Relaxed structures: P4/nmm LiOH(001) on P-4m2 InGaP2(001) [zincblende (100)]

5 cells of LiOH(001) on 4 of InGaP2(001), with [2-10] along [010]; the film is strained by +1.7% and +1.7% in the plane and −1.4% along its normal. The learned potential PET-MAD placed the film on the substrate, for up to three pairs of terminations. DFT then relaxed up to 6 Å on each side of the interface, with the rest of the substrate held and the rest of the film rigid, and the same atoms of each slab alone.

The interface (16 Ga, 50 H, 16 In, 50 Li, 50 O and 32 P atoms), relaxed in r2SCAN+rVV10:
214
Lattice="0 7.9693 0 -7.9693 0 0 0 0 56" pbc="T T F"
Ga -5.976 1.992 7.074
Ga -1.991 5.976 7.074
P -1.993 0.193 7.16
P -1.99 3.791 7.16
P -5.978 4.178 7.16
P -5.975 7.776 7.16
In -3.985 3.983 8.799
In -0.001 3.982 8.801
In -3.985 7.967 8.801
In -0.001 7.968 8.799
P -3.982 1.99 10.36
P -0.002 1.989 10.359
P -7.967 5.975 10.36
P -3.987 5.973 10.359
Ga -5.977 1.992 11.656
Ga -1.992 1.992 11.656
Ga -5.977 5.977 11.656
Ga -1.992 5.977 11.656
P -5.977 0 12.963
P -1.992 0 12.963
P -5.977 3.985 12.963
P -1.992 3.985 12.963
In -3.985 0 14.511
In 0 0 14.511
In -3.985 3.985 14.511
In 0 3.985 14.511
P -3.985 1.992 16.059
P 0 1.992 16.059
P -3.985 5.977 16.059
P 0 5.977 16.059
Ga -5.977 1.992 17.366
Ga -1.992 1.992 17.366
Ga -5.977 5.977 17.366
Ga -1.992 5.977 17.366
P -5.977 0 18.672
P -1.992 0 18.672
P -5.977 3.985 18.672
P -1.992 3.985 18.672
In -3.985 0 20.22
In 0 0 20.22
In -3.985 3.985 20.22
In 0 3.985 20.22
P -3.985 1.992 21.768
P 0 1.992 21.768
P -3.985 5.977 21.768
P 0 5.977 21.768
Ga -5.977 1.992 23.075
Ga -1.992 1.992 23.075
Ga -5.977 5.977 23.075
Ga -1.992 5.977 23.075
P -5.97 0.007 24.385
P -2.001 0.005 24.374
P -5.972 3.98 24.388
P -1.994 3.98 24.372
In -0.015 0.027 25.92
In -3.973 0.115 25.948
In -3.964 3.936 25.944
In -0.016 3.892 25.929
P -0.209 5.949 27.51
P -3.793 6.013 27.49
P -7.761 1.956 27.562
P -4.15 2.036 27.639
Ga -5.984 5.972 27.638
Ga -1.961 1.901 28.213
H -5.011 0.191 29.44
H -6.633 3.141 29.469
H -3.374 4.946 29.53
H -0.41 6.514 29.812
O -1.853 1.509 30.141
H -1.265 0.735 30.162
O -5.072 0.006 30.384
O -6.603 3.299 30.422
O -3.378 4.779 30.483
O -0.331 6.547 30.777
Li -3.451 0.756 31.144
Li -5.791 1.662 31.105
Li -0.178 2.433 31.147
Li -4.257 6.39 31.113
Li -2.634 3.197 31.181
Li -5.001 4.018 31.159
Li -7.426 4.841 31.238
Li -6.605 7.276 31.27
Li -1.9 5.598 31.361
O -4.176 2.376 31.971
O -1.053 3.913 32.035
O -7.378 0.928 32.132
O -5.823 5.622 32.077
O -2.753 7.221 32.168
Li -0.905 7.688 32.193
H -4.185 2.35 32.931
H -7.207 1.269 33.016
H -1.024 3.809 32.99
H -5.577 5.616 33.005
H -3.132 7.26 33.052
H -5.078 0.075 33.43
H -1.839 1.699 33.428
H -6.502 3.335 33.429
H -3.313 4.806 33.423
H -7.853 6.148 33.499
O -4.955 0.026 34.383
O -1.767 1.62 34.383
O -6.549 3.214 34.383
O -3.361 4.808 34.383
O -0.173 6.402 34.383
Li -0.972 0.026 35.2
Li -3.362 0.822 35.201
Li -5.753 1.62 35.2
Li -0.174 2.416 35.201
Li -2.566 3.214 35.2
Li -4.956 4.01 35.201
Li -7.347 4.808 35.2
Li -1.768 5.604 35.201
Li -4.16 6.402 35.2
Li -6.55 7.198 35.201
O -7.347 0.823 36.018
O -4.159 2.417 36.018
O -0.971 4.011 36.018
O -5.753 5.605 36.018
O -2.565 7.199 36.018
H -7.346 0.824 36.982
H -4.159 2.418 36.982
H -0.971 4.012 36.982
H -5.753 5.606 36.982
H -2.565 7.199 36.982
H -4.954 0.027 37.447
H -1.767 1.621 37.447
H -6.548 3.215 37.447
H -3.361 4.809 37.447
H -0.173 6.403 37.447
O -4.955 0.026 38.411
O -1.767 1.62 38.411
O -6.549 3.214 38.411
O -3.361 4.808 38.411
O -0.173 6.402 38.411
Li -0.972 0.026 39.228
Li -3.362 0.822 39.229
Li -5.753 1.62 39.228
Li -0.174 2.416 39.229
Li -2.566 3.214 39.228
Li -4.956 4.01 39.229
Li -7.347 4.808 39.228
Li -1.768 5.604 39.229
Li -4.16 6.402 39.228
Li -6.55 7.198 39.229
O -7.347 0.823 40.046
O -4.159 2.417 40.046
O -0.971 4.011 40.046
O -5.753 5.605 40.046
O -2.565 7.199 40.046
H -7.346 0.824 41.01
H -4.159 2.418 41.01
H -0.971 4.012 41.01
H -5.753 5.606 41.01
H -2.565 7.199 41.01
H -4.954 0.027 41.475
H -1.767 1.621 41.475
H -6.548 3.215 41.475
H -3.361 4.809 41.475
H -0.173 6.403 41.475
O -4.955 0.026 42.439
O -1.767 1.62 42.439
O -6.549 3.214 42.439
O -3.361 4.808 42.439
O -0.173 6.402 42.439
Li -0.972 0.026 43.256
Li -3.362 0.822 43.257
Li -5.753 1.62 43.256
Li -0.174 2.416 43.257
Li -2.566 3.214 43.256
Li -4.956 4.01 43.257
Li -7.347 4.808 43.256
Li -1.768 5.604 43.257
Li -4.16 6.402 43.256
Li -6.55 7.198 43.257
O -7.347 0.823 44.074
O -4.159 2.417 44.074
O -0.971 4.011 44.074
O -5.753 5.605 44.074
O -2.565 7.199 44.074
H -7.349 0.822 45.033
H -4.161 2.416 45.033
H -0.973 4.009 45.033
H -5.755 5.603 45.033
H -2.567 7.197 45.033
H -4.982 0.013 45.463
H -1.795 1.607 45.463
H -6.576 3.201 45.463
H -3.389 4.795 45.463
H -0.201 6.388 45.463
O -4.974 0.018 46.423
O -1.786 1.612 46.423
O -6.568 3.206 46.423
O -3.38 4.8 46.423
O -0.193 6.394 46.423
Li -0.99 0.019 47.24
Li -3.384 0.814 47.241
Li -5.772 1.613 47.24
Li -0.196 2.408 47.241
Li -2.584 3.207 47.24
Li -4.978 4.002 47.241
Li -7.366 4.801 47.24
Li -1.79 5.596 47.241
Li -4.178 6.394 47.24
Li -6.572 7.19 47.241
O -7.367 0.815 48.057
O -4.18 2.408 48.057
O -0.992 4.002 48.057
O -5.774 5.596 48.057
O -2.586 7.19 48.057
H -7.366 0.811 49.014
H -4.178 2.405 49.014
H -0.991 3.999 49.014
H -5.772 5.593 49.014
H -2.584 7.187 49.014

The strained slab of P4/nmm LiOH(001) alone (50 H, 50 Li and 50 O atoms), relaxed in r2SCAN+rVV10:
150
Lattice="0 7.9693 0 -7.9693 0 0 0 0 33.6" pbc="T T F"
H -4.962 0.04 6.986
H -1.772 1.633 6.984
H -6.547 3.232 6.985
H -3.365 4.822 6.987
H -0.178 6.419 6.987
O -4.96 0.043 7.944
O -1.772 1.636 7.943
O -6.552 3.231 7.943
O -3.365 4.824 7.945
O -0.178 6.419 7.946
Li -0.975 0.043 8.759
Li -3.366 0.839 8.757
Li -5.756 1.637 8.757
Li -0.177 2.434 8.754
Li -2.568 3.229 8.757
Li -4.959 4.028 8.76
Li -7.35 4.824 8.757
Li -1.772 5.621 8.76
Li -4.163 6.418 8.758
Li -6.554 7.216 8.76
O -7.349 0.841 9.575
O -4.161 2.433 9.576
O -0.973 4.027 9.575
O -5.755 5.622 9.577
O -2.568 7.216 9.576
H -7.356 0.842 10.536
H -4.167 2.428 10.537
H -0.977 4.021 10.535
H -5.762 5.619 10.537
H -2.577 7.213 10.537
H -4.959 0.042 11.002
H -1.772 1.635 11.002
H -6.552 3.23 11.002
H -3.364 4.823 11.002
H -0.177 6.418 11.002
O -4.952 0.044 11.962
O -1.765 1.638 11.962
O -6.546 3.232 11.962
O -3.359 4.826 11.962
O -0.171 6.42 11.962
Li -0.969 0.044 12.78
Li -3.36 0.84 12.78
Li -5.751 1.638 12.78
Li -0.172 2.434 12.78
Li -2.563 3.232 12.78
Li -4.954 4.028 12.78
Li -7.345 4.826 12.78
Li -1.766 5.622 12.78
Li -4.157 6.42 12.78
Li -6.547 7.216 12.78
O -7.344 0.841 13.597
O -4.157 2.435 13.597
O -0.969 4.029 13.597
O -5.75 5.623 13.597
O -2.563 7.217 13.597
H -7.344 0.842 14.561
H -4.156 2.436 14.561
H -0.968 4.03 14.561
H -5.75 5.623 14.561
H -2.562 7.217 14.561
H -4.952 0.045 15.026
H -1.764 1.639 15.026
H -6.546 3.233 15.026
H -3.358 4.827 15.026
H -0.17 6.421 15.026
O -4.952 0.044 15.99
O -1.765 1.638 15.99
O -6.546 3.232 15.99
O -3.359 4.826 15.99
O -0.171 6.42 15.99
Li -0.969 0.044 16.807
Li -3.36 0.84 16.808
Li -5.751 1.638 16.807
Li -0.172 2.434 16.808
Li -2.563 3.232 16.807
Li -4.954 4.028 16.808
Li -7.345 4.826 16.807
Li -1.766 5.622 16.808
Li -4.157 6.42 16.807
Li -6.547 7.216 16.808
O -7.344 0.841 17.625
O -4.157 2.435 17.625
O -0.969 4.029 17.625
O -5.75 5.623 17.625
O -2.563 7.217 17.625
H -7.344 0.842 18.589
H -4.156 2.436 18.589
H -0.968 4.03 18.589
H -5.75 5.623 18.589
H -2.562 7.217 18.589
H -4.952 0.045 19.054
H -1.764 1.639 19.054
H -6.546 3.233 19.054
H -3.358 4.827 19.054
H -0.17 6.421 19.054
O -4.952 0.044 20.018
O -1.765 1.638 20.018
O -6.546 3.232 20.018
O -3.359 4.826 20.018
O -0.171 6.42 20.018
Li -0.969 0.044 20.835
Li -3.36 0.84 20.836
Li -5.751 1.638 20.835
Li -0.172 2.434 20.836
Li -2.563 3.232 20.835
Li -4.954 4.028 20.836
Li -7.345 4.826 20.835
Li -1.766 5.622 20.836
Li -4.157 6.42 20.835
Li -6.547 7.216 20.836
O -7.344 0.841 21.653
O -4.157 2.435 21.653
O -0.969 4.029 21.653
O -5.75 5.623 21.653
O -2.563 7.217 21.653
H -7.346 0.84 22.612
H -4.159 2.434 22.612
H -0.971 4.027 22.612
H -5.752 5.621 22.612
H -2.565 7.215 22.612
H -4.98 0.031 23.042
H -1.792 1.625 23.042
H -6.574 3.219 23.042
H -3.386 4.812 23.042
H -0.198 6.406 23.042
O -4.972 0.036 24.002
O -1.784 1.63 24.002
O -6.566 3.224 24.002
O -3.378 4.818 24.002
O -0.19 6.412 24.002
Li -0.988 0.037 24.819
Li -3.381 0.832 24.82
Li -5.769 1.631 24.819
Li -0.194 2.426 24.82
Li -2.582 3.225 24.819
Li -4.975 4.02 24.82
Li -7.363 4.819 24.819
Li -1.788 5.614 24.82
Li -4.176 6.412 24.819
Li -6.569 7.208 24.82
O -7.365 0.833 25.636
O -4.177 2.426 25.636
O -0.989 4.02 25.636
O -5.771 5.614 25.636
O -2.583 7.208 25.636
H -7.364 0.829 26.593
H -4.176 2.423 26.593
H -0.988 4.017 26.593
H -5.77 5.611 26.593
H -2.582 7.205 26.593

The interface (16 Ga, 50 H, 16 In, 50 Li, 50 O and 32 P atoms), relaxed in r2SCAN+rVV10:
214
Lattice="0 7.9693 0 -7.9693 0 0 0 0 56" pbc="T T F"
In -0.005 0.008 7.086
In -3.99 3.993 7.086
P -3.988 1.636 7.423
P -0.003 2.363 7.423
P -0.003 5.621 7.423
P -3.988 6.348 7.423
Ga -5.981 1.993 8.815
Ga -1.998 1.993 8.814
Ga -5.983 5.978 8.814
Ga -1.997 5.978 8.815
P -5.991 0 10.146
P -1.978 0 10.147
P -5.963 3.985 10.147
P -2.006 3.985 10.146
In -3.985 0 11.693
In 0 0 11.693
In -3.985 3.985 11.693
In 0 3.985 11.693
P -3.985 1.992 13.242
P 0 1.992 13.242
P -3.985 5.977 13.242
P 0 5.977 13.242
Ga -5.977 1.992 14.548
Ga -1.992 1.992 14.548
Ga -5.977 5.977 14.548
Ga -1.992 5.977 14.548
P -5.977 0 15.854
P -1.992 0 15.854
P -5.977 3.985 15.854
P -1.992 3.985 15.854
In -3.985 0 17.403
In 0 0 17.403
In -3.985 3.985 17.403
In 0 3.985 17.403
P -3.985 1.992 18.951
P 0 1.992 18.951
P -3.985 5.977 18.951
P 0 5.977 18.951
Ga -5.977 1.992 20.257
Ga -1.992 1.992 20.257
Ga -5.977 5.977 20.257
Ga -1.992 5.977 20.257
P -5.977 0 21.564
P -1.992 0 21.564
P -5.977 3.985 21.564
P -1.992 3.985 21.564
In -3.985 0 23.112
In 0 0 23.112
In -3.985 3.985 23.112
In 0 3.985 23.112
P -7.954 2.008 24.636
P -0.021 5.961 24.636
P -3.977 1.981 24.686
P -3.998 5.988 24.687
Ga -1.932 2.022 25.984
Ga -6.008 2.106 25.997
Ga -6.045 5.946 25.986
Ga -1.967 5.865 25.998
P -6.38 0.058 27.337
P -1.596 7.913 27.338
P -2.28 3.917 27.388
P -5.697 4.052 27.391
In -3.988 0.001 27.561
In -0.005 3.976 28.327
H -3.992 3.961 29.339
H -7.128 1.821 29.379
H -0.893 6.1 29.4
H -2.203 0.668 29.529
H -5.784 7.235 29.516
O -7.38 2.448 30.078
O -0.622 5.478 30.095
O -3.996 3.954 30.307
O -2.437 0.758 30.465
O -5.561 7.148 30.454
Li -5.599 3.179 30.937
Li -2.399 4.735 30.949
Li -3.235 2.391 31.081
Li -4.763 5.519 31.075
Li -6.375 0.725 31.242
Li -0.868 1.588 31.164
Li -0.016 3.958 31.215
Li -7.128 6.329 31.167
Li -4.002 7.938 31.227
Li -1.624 7.194 31.277
O -4.866 1.633 31.93
O -1.589 3.223 31.921
O -6.408 4.688 31.915
O -3.139 6.278 31.94
O -0.009 7.947 31.965
H -4.904 1.771 32.88
H -1.676 3.281 32.876
H -6.322 4.624 32.87
H -3.125 6.134 32.89
H -7.968 7.952 32.927
H -2.46 0.786 33.391
H -7.228 2.379 33.391
H -4.019 3.959 33.389
H -0.821 5.546 33.39
H -5.581 7.142 33.391
O -2.425 0.775 34.351
O -7.206 2.369 34.351
O -4.019 3.963 34.351
O -0.831 5.557 34.351
O -5.612 7.151 34.351
Li -6.411 0.775 35.168
Li -0.832 1.571 35.169
Li -3.223 2.369 35.168
Li -5.613 3.165 35.169
Li -0.035 3.963 35.168
Li -2.426 4.759 35.169
Li -4.817 5.557 35.168
Li -7.207 6.353 35.169
Li -1.629 7.151 35.168
Li -4.019 7.947 35.169
O -4.816 1.572 35.986
O -1.629 3.166 35.986
O -6.41 4.76 35.986
O -3.223 6.354 35.986
O -0.035 7.948 35.986
H -4.816 1.573 36.95
H -1.628 3.167 36.95
H -6.41 4.761 36.95
H -3.222 6.354 36.95
H -0.034 7.948 36.95
H -2.424 0.776 37.415
H -7.206 2.37 37.415
H -4.018 3.964 37.415
H -0.83 5.558 37.415
H -5.612 7.152 37.415
O -2.425 0.775 38.379
O -7.206 2.369 38.379
O -4.019 3.963 38.379
O -0.831 5.557 38.379
O -5.612 7.151 38.379
Li -6.411 0.775 39.196
Li -0.832 1.571 39.197
Li -3.223 2.369 39.196
Li -5.613 3.165 39.197
Li -0.035 3.963 39.196
Li -2.426 4.759 39.197
Li -4.817 5.557 39.196
Li -7.207 6.353 39.197
Li -1.629 7.151 39.196
Li -4.019 7.947 39.197
O -4.816 1.572 40.014
O -1.629 3.166 40.014
O -6.41 4.76 40.014
O -3.223 6.354 40.014
O -0.035 7.948 40.014
H -4.816 1.573 40.978
H -1.628 3.167 40.978
H -6.41 4.761 40.978
H -3.222 6.354 40.978
H -0.034 7.948 40.978
H -2.424 0.776 41.443
H -7.206 2.37 41.443
H -4.018 3.964 41.443
H -0.83 5.558 41.443
H -5.612 7.152 41.443
O -2.425 0.775 42.407
O -7.206 2.369 42.407
O -4.019 3.963 42.407
O -0.831 5.557 42.407
O -5.612 7.151 42.407
Li -6.411 0.775 43.224
Li -0.832 1.571 43.225
Li -3.223 2.369 43.224
Li -5.613 3.165 43.225
Li -0.035 3.963 43.224
Li -2.426 4.759 43.225
Li -4.817 5.557 43.224
Li -7.207 6.353 43.225
Li -1.629 7.151 43.224
Li -4.019 7.947 43.225
O -4.816 1.572 44.042
O -1.629 3.166 44.042
O -6.41 4.76 44.042
O -3.223 6.354 44.042
O -0.035 7.948 44.042
H -4.818 1.571 45.001
H -1.631 3.164 45.001
H -6.412 4.758 45.001
H -3.224 6.352 45.001
H -0.037 7.946 45.001
H -2.452 0.762 45.431
H -7.234 2.356 45.431
H -4.046 3.95 45.431
H -0.858 5.543 45.431
H -5.64 7.137 45.431
O -2.444 0.767 46.391
O -7.226 2.361 46.391
O -4.038 3.955 46.391
O -0.85 5.548 46.391
O -5.632 7.142 46.391
Li -6.429 0.768 47.208
Li -0.854 1.563 47.209
Li -3.241 2.362 47.208
Li -5.635 3.157 47.209
Li -0.054 3.956 47.208
Li -2.447 4.751 47.209
Li -4.835 5.55 47.208
Li -7.229 6.345 47.209
Li -1.648 7.143 47.208
Li -4.041 7.939 47.209
O -4.837 1.563 48.025
O -1.649 3.157 48.025
O -6.431 4.751 48.025
O -3.243 6.345 48.025
O -0.055 7.939 48.025
H -4.836 1.56 48.982
H -1.648 3.154 48.982
H -6.43 4.748 48.982
H -3.242 6.342 48.982
H -0.054 7.936 48.982
